Relaxed surfaces of Hf3GaN (Cmcm)

Miller indices refer to the conventional cell with roughly a = 3.3 Å, b = 11.3 Å, c = 8.8 Å. A slab's termination, or an adsorbate's site, needn't be the most stable one. Unless it was free, the lattice is the bulk crystal's, which may come from another functional.

A (130) slab (10 Ga, 30 Hf and 10 N atoms), relaxed in r2SCAN:
50
Lattice="7.5258 0 0 0 8.7037 0 0 0 26.161" pbc="T T F"
Ga 2.07 6.528 7.403
Hf 7.392 4.79 7.913
Hf 4.781 6.528 7.863
Hf 7.392 8.266 7.913
N 5.284 0.001 8.104
Ga 0.924 2.176 8.15
N 5.284 4.351 8.104
Hf 3.151 0.462 8.426
Hf 3.151 3.89 8.426
Hf 5.722 2.176 8.642
Ga 7.458 6.528 10.051
Hf 2.704 6.528 10.176
Hf 5.291 4.783 10.366
Hf 5.291 8.273 10.366
N 3.078 0.019 10.587
N 3.078 4.333 10.587
Hf 0.891 0.481 10.751
Hf 0.891 3.871 10.751
Hf 3.565 2.176 10.944
Ga 6.275 2.176 11.28
Ga 5.218 6.528 12.517
Hf 0.464 6.528 12.736
Hf 3.031 4.759 12.765
Hf 3.031 8.297 12.765
N 0.864 0 13.081
N 0.864 4.352 13.081
Hf 6.222 0.407 13.396
Hf 1.263 2.176 13.425
Hf 6.222 3.945 13.396
Ga 4.036 2.176 13.644
Ga 2.978 6.528 14.881
Hf 5.688 6.528 15.217
Hf 0.837 4.833 15.41
Hf 0.837 8.223 15.41
N 6.176 4.371 15.574
N 6.176 8.684 15.574
Hf 3.962 0.431 15.795
Hf 3.962 3.921 15.795
Hf 6.549 2.176 15.985
Ga 1.796 2.176 16.11
Hf 3.532 6.528 17.519
Hf 6.102 4.814 17.735
Hf 6.102 8.242 17.735
Ga 0.804 6.528 18.011
N 3.97 -0.001 18.057
N 3.97 4.352 18.057
Hf 1.861 0.438 18.248
Hf 1.861 3.914 18.248
Hf 4.472 2.176 18.298
Ga 7.183 2.176 18.758

A (010) slab (6 Ga, 18 Hf and 6 N atoms), relaxed in r2SCAN:
30
Lattice="3.3379 0 0 0 8.7037 0 0 0 31.9355" pbc="T T F"
Ga 0 6.528 7.51
Hf 1.669 4.806 8.929
Hf 1.669 8.25 8.929
Hf 0 2.176 9.864
N 0 0.006 10.338
N 0 4.346 10.338
Hf 0 6.528 10.91
Hf 1.669 0.405 11.813
Hf 1.669 3.947 11.813
Ga 1.669 6.528 13.132
Ga 0 2.176 13.19
Hf 0 4.761 14.522
Hf 0 8.294 14.522
Hf 1.669 2.176 15.414
N 1.669 0 15.968
N 1.669 4.352 15.968
Hf 1.669 6.528 16.521
Hf 0 0.409 17.414
Hf 0 3.943 17.414
Ga 0 6.528 18.745
Ga 1.669 2.176 18.804
Hf 1.669 4.757 20.123
Hf 1.669 8.299 20.123
Hf 0 2.176 21.025
N 0 4.358 21.597
N 0 8.697 21.597
Hf 0 6.528 22.071
Hf 1.669 0.454 23.007
Hf 1.669 3.898 23.007
Ga 0 2.176 24.425

A (001) slab (4 Ga, 12 Hf and 4 N atoms), relaxed in r2SCAN with the first 10 atoms held:
20
Lattice="3.3379 0 0 1.6689 5.6186 0 0 0 30.6446" pbc="T T F"
Hf 3.338 4.172 11.852
N 0 0 12.265
Hf 1.669 1.447 12.678
Ga 3.338 2.849 14.441
Hf 1.669 5.064 14.441
Hf 1.669 1.447 16.204
N 0 0 16.617
Hf 3.338 4.172 17.03
Hf 3.338 0.555 18.793
Ga 1.669 2.769 18.793
Hf 1.669 1.512 7.59
N 3.338 0.074 7.81
Hf 3.338 4.234 8.27
Hf 3.338 0.574 10.098
Ga 1.669 2.817 10.064
Hf 3.338 4.18 20.552
N 1.669 5.615 20.945
Hf 1.669 1.476 21.409
Hf 1.669 5.067 23.037
Ga 3.338 2.811 23.262

A (011) slab (6 Ga, 18 Hf and 6 N atoms), relaxed in r2SCAN:
30
Lattice="3.3379 0 0 0 14.2137 0 0 0 24.6421" pbc="T T F"
Hf 0 13.256 7.611
Hf 1.669 10.721 7.72
Hf 0 3.008 8.525
Ga 1.669 0.825 8.827
N 1.669 4.407 8.81
Ga 1.669 8.075 8.839
N 0 11.535 8.918
Hf 0 5.824 9.373
Hf 1.669 12.444 10.127
Hf 0 9.809 10.307
Hf 1.669 3.569 10.992
Hf 0 0.879 11.08
Hf 1.669 7.493 11.709
N 1.669 1.777 12.321
Ga 0 5.324 12.258
N 0 8.884 12.321
Ga 0 12.444 12.384
Hf 1.669 10.275 12.933
Hf 0 2.675 13.562
Hf 1.669 14.199 13.65
Hf 0 7.959 14.335
Hf 1.669 5.324 14.515
Hf 0 11.944 15.269
N 0 6.233 15.724
Ga 1.669 2.729 15.815
Ga 1.669 9.693 15.803
N 1.669 13.361 15.832
Hf 0 0.546 16.117
Hf 1.669 7.047 16.922
Hf 0 4.513 17.031
